Relaxed surfaces of NbSe5 (Cmcm)

Miller indices refer to the conventional cell with roughly a = 3.5 Å, b = 14.6 Å, c = 12.6 Å. A slab's termination, or an adsorbate's site, needn't be the most stable one. Unless it was free, the lattice is the bulk crystal's, which may come from another functional.

A (010) slab (4 Nb and 20 Se atoms), relaxed in RPBE:
24
Lattice="3.5203 0 0 0 12.5233 0 0 0 26.2953" pbc="T T F"
Se 0 8.222 6.196
Se 0 10.562 6.196
Se 1.76 3.131 7.466
Nb 1.76 9.392 7.888
Se 0 0.807 8.131
Se 0 5.454 8.131
Se 1.76 7.069 9.207
Se 1.76 11.716 9.207
Nb 0 3.131 9.451
Se 0 9.392 9.873
Se 1.76 1.961 11.143
Se 1.76 4.301 11.143
Se 1.76 8.223 15.153
Se 1.76 10.562 15.153
Se 0 3.131 16.422
Nb 0 9.392 16.844
Se 1.76 0.807 17.088
Se 1.76 5.455 17.088
Se 0 7.069 18.164
Se 0 11.716 18.164
Nb 1.76 3.131 18.407
Se 1.76 9.392 18.83
Se 0 1.961 20.099
Se 0 4.301 20.099

A (010) slab with O added as an adsorbate (8 Nb, 1 O and 40 Se atoms), relaxed in RPBE with the first 30 atoms held:
49
Lattice="7.0405 0 0 0 12.5233 0 0 0 26.2953" pbc="T T F"
Se 0 8.222 4.946
Se 3.52 8.222 4.946
Se 0 10.562 4.946
Se 3.52 10.562 4.946
Se 1.76 3.131 6.216
Se 5.28 3.131 6.216
Nb 1.76 9.392 6.638
Nb 5.28 9.392 6.638
Se 0 0.807 6.881
Se 3.52 0.807 6.881
Se 0 5.454 6.881
Se 3.52 5.454 6.881
Se 1.76 7.069 7.957
Se 5.28 7.069 7.957
Se 1.76 11.716 7.957
Se 5.28 11.716 7.957
Nb 0 3.131 8.201
Nb 3.52 3.131 8.201
Se 0 9.392 8.623
Se 3.52 9.392 8.623
Se 1.76 1.961 9.893
Se 5.28 1.961 9.893
Se 1.76 4.301 9.893
Se 5.28 4.301 9.893
Se 1.76 8.223 13.903
Se 5.28 8.223 13.903
Se 1.76 10.562 13.903
Se 5.28 10.562 13.903
Se 0 3.131 15.172
Se 3.52 3.131 15.172
Nb 3.532 9.33 15.583
Nb 7.013 9.394 15.613
Se 2.035 0.972 15.721
Se 5.317 5.359 15.787
Se 5.224 0.734 15.858
Se 1.734 5.511 15.87
Se 0.082 11.905 16.7
Se 3.551 6.933 16.83
Se 7.035 7.16 16.973
Se 3.483 11.527 17.013
Nb 1.72 3.148 17.177
Nb 5.337 3.082 17.168
Se 1.776 9.332 17.569
Se 5.265 9.312 17.586
O 7.008 12.046 18.4
Se 0.017 1.876 18.85
Se 3.519 1.978 18.845
Se 3.543 4.316 18.798
Se 7.036 4.287 18.868

A (010) slab with O added as an adsorbate (8 Nb, 1 O and 40 Se atoms), relaxed in RPBE with the first 30 atoms held:
49
Lattice="7.0405 0 0 0 12.5233 0 0 0 26.2953" pbc="T T F"
Se 0 8.222 4.946
Se 3.52 8.222 4.946
Se 0 10.562 4.946
Se 3.52 10.562 4.946
Se 1.76 3.131 6.216
Se 5.28 3.131 6.216
Nb 1.76 9.392 6.638
Nb 5.28 9.392 6.638
Se 0 0.807 6.881
Se 3.52 0.807 6.881
Se 0 5.454 6.881
Se 3.52 5.454 6.881
Se 1.76 7.069 7.957
Se 5.28 7.069 7.957
Se 1.76 11.716 7.957
Se 5.28 11.716 7.957
Nb 0 3.131 8.201
Nb 3.52 3.131 8.201
Se 0 9.392 8.623
Se 3.52 9.392 8.623
Se 1.76 1.961 9.893
Se 5.28 1.961 9.893
Se 1.76 4.301 9.893
Se 5.28 4.301 9.893
Se 1.76 8.223 13.903
Se 5.28 8.223 13.903
Se 1.76 10.562 13.903
Se 5.28 10.562 13.903
Se 0 3.131 15.172
Se 3.52 3.131 15.172
Nb 0.008 9.343 15.611
Nb 3.535 9.388 15.596
Se 5.338 5.347 15.727
Se 5.243 0.682 15.764
Se 1.633 0.817 15.844
Se 1.842 5.451 15.801
Se 7.015 6.926 16.799
Se 3.593 11.806 16.846
Se 3.419 7.071 16.903
Nb 5.266 3.066 17.131
Se 0.089 11.685 17.14
Nb 1.764 3.121 17.162
Se 5.292 9.307 17.585
Se 1.792 9.17 17.666
O 1.292 10.98 18.358
Se 0.004 1.942 18.84
Se 3.52 1.903 18.817
Se 3.53 4.249 18.85
Se 7.016 4.292 18.802

A (010) slab with O added as an adsorbate (8 Nb, 1 O and 40 Se atoms), relaxed in RPBE with the first 30 atoms held:
49
Lattice="7.0405 0 0 0 12.5233 0 0 0 26.2953" pbc="T T F"
Se 0 8.222 4.946
Se 3.52 8.222 4.946
Se 0 10.562 4.946
Se 3.52 10.562 4.946
Se 1.76 3.131 6.216
Se 5.28 3.131 6.216
Nb 1.76 9.392 6.638
Nb 5.28 9.392 6.638
Se 0 0.807 6.881
Se 3.52 0.807 6.881
Se 0 5.454 6.881
Se 3.52 5.454 6.881
Se 1.76 7.069 7.957
Se 5.28 7.069 7.957
Se 1.76 11.716 7.957
Se 5.28 11.716 7.957
Nb 0 3.131 8.201
Nb 3.52 3.131 8.201
Se 0 9.392 8.623
Se 3.52 9.392 8.623
Se 1.76 1.961 9.893
Se 5.28 1.961 9.893
Se 1.76 4.301 9.893
Se 5.28 4.301 9.893
Se 1.76 8.223 13.903
Se 5.28 8.223 13.903
Se 1.76 10.562 13.903
Se 5.28 10.562 13.903
Se 0 3.131 15.172
Se 3.52 3.131 15.172
Nb 3.523 9.394 15.549
Nb 7.037 9.394 15.549
Se 1.76 0.784 15.564
Se 5.28 5.337 15.724
Se 1.76 5.578 15.778
Se 5.28 0.763 15.866
Se 3.545 7.006 16.803
Se 7.016 7.006 16.803
Se 0.052 11.756 16.799
Se 3.468 11.756 16.799
Nb 1.76 3.016 17.241
Nb 5.28 3.051 17.332
Se 1.76 9.404 17.526
Se 5.28 9.507 17.541
O 1.76 1.703 18.41
Se 3.533 4.36 18.71
Se 7.027 4.36 18.71
Se 4.157 1.663 19.387
Se 6.404 1.663 19.387

A (010) slab (8 Nb and 40 Se atoms), relaxed in RPBE with the first 30 atoms held:
48
Lattice="7.0405 0 0 0 12.5233 0 0 0 26.2953" pbc="T T F"
Se 0 8.222 4.946
Se 3.52 8.222 4.946
Se 0 10.562 4.946
Se 3.52 10.562 4.946
Se 1.76 3.131 6.216
Se 5.28 3.131 6.216
Nb 1.76 9.392 6.638
Nb 5.28 9.392 6.638
Se 0 0.807 6.881
Se 3.52 0.807 6.881
Se 0 5.454 6.881
Se 3.52 5.454 6.881
Se 1.76 7.069 7.957
Se 5.28 7.069 7.957
Se 1.76 11.716 7.957
Se 5.28 11.716 7.957
Nb 0 3.131 8.201
Nb 3.52 3.131 8.201
Se 0 9.392 8.623
Se 3.52 9.392 8.623
Se 1.76 1.961 9.893
Se 5.28 1.961 9.893
Se 1.76 4.301 9.893
Se 5.28 4.301 9.893
Se 1.76 8.223 13.903
Se 5.28 8.223 13.903
Se 1.76 10.562 13.903
Se 5.28 10.562 13.903
Se 0 3.131 15.172
Se 3.52 3.131 15.172
Nb 3.522 9.392 15.596
Nb 7.039 9.392 15.596
Se 5.28 0.807 15.842
Se 1.76 5.438 15.832
Se 5.28 5.457 15.845
Se 1.76 0.782 15.857
Se 0.005 7.061 16.909
Se 3.515 7.061 16.909
Se 3.524 11.711 16.92
Se 7.036 11.711 16.92
Nb 1.76 3.121 17.16
Nb 5.28 3.129 17.161
Se 1.76 9.394 17.583
Se 5.28 9.401 17.585
Se 0.002 4.3 18.85
Se 3.519 4.3 18.85
Se 3.521 1.962 18.862
Se 7.039 1.962 18.862

A (010) slab with CO added as an adsorbate (1 C, 8 Nb, 1 O and 40 Se atoms), relaxed in RPBE with the first 30 atoms held:
50
Lattice="7.0405 0 0 0 12.5233 0 0 0 26.2953" pbc="T T F"
Se 0 8.222 4.946
Se 3.52 8.222 4.946
Se 0 10.562 4.946
Se 3.52 10.562 4.946
Se 1.76 3.131 6.216
Se 5.28 3.131 6.216
Nb 1.76 9.392 6.638
Nb 5.28 9.392 6.638
Se 0 0.807 6.881
Se 3.52 0.807 6.881
Se 0 5.454 6.881
Se 3.52 5.454 6.881
Se 1.76 7.069 7.957
Se 5.28 7.069 7.957
Se 1.76 11.716 7.957
Se 5.28 11.716 7.957
Nb 0 3.131 8.201
Nb 3.52 3.131 8.201
Se 0 9.392 8.623
Se 3.52 9.392 8.623
Se 1.76 1.961 9.893
Se 5.28 1.961 9.893
Se 1.76 4.301 9.893
Se 5.28 4.301 9.893
Se 1.76 8.223 13.903
Se 5.28 8.223 13.903
Se 1.76 10.562 13.903
Se 5.28 10.562 13.903
Se 0 3.131 15.172
Se 3.52 3.131 15.172
Nb 0 9.393 15.596
Nb 3.521 9.393 15.596
Se 1.76 0.804 15.845
Se 5.28 0.805 15.844
Se 1.76 5.456 15.843
Se 5.28 5.457 15.844
Se 0 7.066 16.913
Se 3.52 7.066 16.913
Se 0 11.719 16.914
Se 3.521 11.719 16.914
Nb 1.76 3.131 17.161
Nb 5.28 3.131 17.161
Se 1.76 9.391 17.583
Se 5.28 9.393 17.584
Se 0 1.963 18.857
Se 3.52 1.963 18.857
Se 0 4.3 18.856
Se 3.52 4.3 18.856
O 1.76 10.613 21.896
C 1.76 9.479 22.009

A (010) slab with H added as an adsorbate (1 H, 8 Nb and 40 Se atoms), relaxed in RPBE with the first 30 atoms held:
49
Lattice="7.0405 0 0 0 12.5233 0 0 0 26.2953" pbc="T T F"
Se 0 8.222 4.946
Se 3.52 8.222 4.946
Se 0 10.562 4.946
Se 3.52 10.562 4.946
Se 1.76 3.131 6.216
Se 5.28 3.131 6.216
Nb 1.76 9.392 6.638
Nb 5.28 9.392 6.638
Se 0 0.807 6.881
Se 3.52 0.807 6.881
Se 0 5.454 6.881
Se 3.52 5.454 6.881
Se 1.76 7.069 7.957
Se 5.28 7.069 7.957
Se 1.76 11.716 7.957
Se 5.28 11.716 7.957
Nb 0 3.131 8.201
Nb 3.52 3.131 8.201
Se 0 9.392 8.623
Se 3.52 9.392 8.623
Se 1.76 1.961 9.893
Se 5.28 1.961 9.893
Se 1.76 4.301 9.893
Se 5.28 4.301 9.893
Se 1.76 8.223 13.903
Se 5.28 8.223 13.903
Se 1.76 10.562 13.903
Se 5.28 10.562 13.903
Se 0 3.131 15.172
Se 3.52 3.131 15.172
Se 1.77 1.017 15.565
Nb 7.005 9.3 15.635
Nb 3.51 9.405 15.59
Se 5.151 5.245 15.716
Se 1.765 5.537 15.834
Se 5.355 0.625 15.982
H 0.88 12.428 16.505
Se 7 6.883 16.798
Se 3.492 11.809 16.817
Se 3.531 7.122 16.939
Nb 1.767 3.165 17.125
Nb 5.269 3.048 17.159
Se 6.93 11.37 17.29
Se 5.204 9.046 17.614
Se 1.745 9.401 17.609
Se 3.474 1.886 18.785
Se 7.034 4.327 18.775
Se 0.015 1.98 18.862
Se 3.541 4.231 18.878

A (010) slab with H added as an adsorbate (1 H, 8 Nb and 40 Se atoms), relaxed in RPBE with the first 30 atoms held:
49
Lattice="7.0405 0 0 0 12.5233 0 0 0 26.2953" pbc="T T F"
Se 0 8.222 4.946
Se 3.52 8.222 4.946
Se 0 10.562 4.946
Se 3.52 10.562 4.946
Se 1.76 3.131 6.216
Se 5.28 3.131 6.216
Nb 1.76 9.392 6.638
Nb 5.28 9.392 6.638
Se 0 0.807 6.881
Se 3.52 0.807 6.881
Se 0 5.454 6.881
Se 3.52 5.454 6.881
Se 1.76 7.069 7.957
Se 5.28 7.069 7.957
Se 1.76 11.716 7.957
Se 5.28 11.716 7.957
Nb 0 3.131 8.201
Nb 3.52 3.131 8.201
Se 0 9.392 8.623
Se 3.52 9.392 8.623
Se 1.76 1.961 9.893
Se 5.28 1.961 9.893
Se 1.76 4.301 9.893
Se 5.28 4.301 9.893
Se 1.76 8.223 13.903
Se 5.28 8.223 13.903
Se 1.76 10.562 13.903
Se 5.28 10.562 13.903
Se 0 3.131 15.172
Se 3.52 3.131 15.172
Nb 3.52 9.402 15.553
Se 1.691 0.787 15.719
Se 5.349 0.787 15.719
Nb 0 9.321 15.672
Se 1.824 5.421 15.8
Se 5.216 5.421 15.8
Se 3.52 11.918 16.692
Se 0 6.878 16.804
Se 3.52 7.102 16.906
Nb 1.768 3.071 17.122
Nb 5.273 3.071 17.122
Se 0 11.51 17.517
Se 1.842 9.155 17.575
Se 5.199 9.155 17.575
Se 0 1.831 18.727
Se 3.52 1.807 18.732
Se 0 4.215 18.818
H 0 10.709 18.798
Se 3.52 4.16 18.868

A (010) slab with OH added as an adsorbate (1 H, 8 Nb, 1 O and 40 Se atoms), relaxed in RPBE with the first 30 atoms held:
50
Lattice="7.0405 0 0 0 12.5233 0 0 0 26.2953" pbc="T T F"
Se 0 8.222 4.946
Se 3.52 8.222 4.946
Se 0 10.562 4.946
Se 3.52 10.562 4.946
Se 1.76 3.131 6.216
Se 5.28 3.131 6.216
Nb 1.76 9.392 6.638
Nb 5.28 9.392 6.638
Se 0 0.807 6.881
Se 3.52 0.807 6.881
Se 0 5.454 6.881
Se 3.52 5.454 6.881
Se 1.76 7.069 7.957
Se 5.28 7.069 7.957
Se 1.76 11.716 7.957
Se 5.28 11.716 7.957
Nb 0 3.131 8.201
Nb 3.52 3.131 8.201
Se 0 9.392 8.623
Se 3.52 9.392 8.623
Se 1.76 1.961 9.893
Se 5.28 1.961 9.893
Se 1.76 4.301 9.893
Se 5.28 4.301 9.893
Se 1.76 8.223 13.903
Se 5.28 8.223 13.903
Se 1.76 10.562 13.903
Se 5.28 10.562 13.903
Se 0 3.131 15.172
Se 3.52 3.131 15.172
Nb 0.004 9.393 15.555
Nb 3.522 9.39 15.582
Se 1.764 0.808 15.847
Se 5.294 5.421 15.808
Se 1.783 5.477 15.819
Se 5.296 0.777 15.894
Se 7.026 7.067 16.84
Se 3.521 7.042 16.873
Se 0.055 11.71 16.857
Se 3.546 11.703 16.92
Nb 5.339 3.114 17.243
Nb 1.684 3.165 17.192
Se 1.756 9.399 17.558
Se 5.288 9.392 17.557
Se 0.059 4.482 18.689
Se 3.438 1.976 18.825
Se 3.528 4.315 18.837
Se 6.836 1.953 19.131
O 6.125 0.14 19.556
H 6.682 12.372 20.3

A (010) slab with OH added as an adsorbate (1 H, 8 Nb, 1 O and 40 Se atoms), relaxed in RPBE with the first 30 atoms held:
50
Lattice="7.0405 0 0 0 12.5233 0 0 0 26.2953" pbc="T T F"
Se 0 8.222 4.946
Se 3.52 8.222 4.946
Se 0 10.562 4.946
Se 3.52 10.562 4.946
Se 1.76 3.131 6.216
Se 5.28 3.131 6.216
Nb 1.76 9.392 6.638
Nb 5.28 9.392 6.638
Se 0 0.807 6.881
Se 3.52 0.807 6.881
Se 0 5.454 6.881
Se 3.52 5.454 6.881
Se 1.76 7.069 7.957
Se 5.28 7.069 7.957
Se 1.76 11.716 7.957
Se 5.28 11.716 7.957
Nb 0 3.131 8.201
Nb 3.52 3.131 8.201
Se 0 9.392 8.623
Se 3.52 9.392 8.623
Se 1.76 1.961 9.893
Se 5.28 1.961 9.893
Se 1.76 4.301 9.893
Se 5.28 4.301 9.893
Se 1.76 8.223 13.903
Se 5.28 8.223 13.903
Se 1.76 10.562 13.903
Se 5.28 10.562 13.903
Se 0 3.131 15.172
Se 3.52 3.131 15.172
Nb 3.493 9.37 15.57
Nb 7.036 9.361 15.65
Se 1.755 0.788 15.733
Se 5.117 5.286 15.713
Se 1.692 5.477 15.781
Se 5.374 0.685 15.992
Se 6.97 6.943 16.799
Se 3.431 6.976 16.814
Se 3.452 11.769 16.852
Nb 1.731 3.12 17.129
Nb 5.286 3.084 17.177
Se 0.01 11.725 17.306
Se 5.223 9.005 17.544
Se 1.781 9.389 17.598
Se 3.485 1.918 18.808
Se 3.51 4.258 18.844
Se 0 4.373 18.776
Se 7.039 2.029 18.921
H 5.603 10.691 18.93
O 6.207 11.469 18.986

A (010) slab with N added as an adsorbate (1 N, 8 Nb and 40 Se atoms), relaxed in RPBE with the first 30 atoms held:
49
Lattice="7.0405 0 0 0 12.5233 0 0 0 26.2953" pbc="T T F"
Se 0 8.222 4.946
Se 3.52 8.222 4.946
Se 0 10.562 4.946
Se 3.52 10.562 4.946
Se 1.76 3.131 6.216
Se 5.28 3.131 6.216
Nb 1.76 9.392 6.638
Nb 5.28 9.392 6.638
Se 0 0.807 6.881
Se 3.52 0.807 6.881
Se 0 5.454 6.881
Se 3.52 5.454 6.881
Se 1.76 7.069 7.957
Se 5.28 7.069 7.957
Se 1.76 11.716 7.957
Se 5.28 11.716 7.957
Nb 0 3.131 8.201
Nb 3.52 3.131 8.201
Se 0 9.392 8.623
Se 3.52 9.392 8.623
Se 1.76 1.961 9.893
Se 5.28 1.961 9.893
Se 1.76 4.301 9.893
Se 5.28 4.301 9.893
Se 1.76 8.223 13.903
Se 5.28 8.223 13.903
Se 1.76 10.562 13.903
Se 5.28 10.562 13.903
Se 0 3.131 15.172
Se 3.52 3.131 15.172
Nb 3.526 9.394 15.592
Nb 7.034 9.4 15.566
Se 1.8 1.033 15.718
Se 5.274 5.343 15.732
Se 5.282 0.695 15.837
Se 1.766 5.541 15.873
Se 0.021 11.729 16.815
Se 0.014 7.106 16.855
Se 3.567 7.062 16.899
Se 3.496 11.723 16.893
Nb 5.355 3.105 17.173
Nb 1.64 3.199 17.306
Se 5.281 9.256 17.568
Se 1.761 9.497 17.56
Se 7.013 1.651 18.693
Se 6.939 4.622 18.712
Se 3.543 1.965 18.77
Se 3.573 4.322 18.787
N 0.91 3.159 19.385
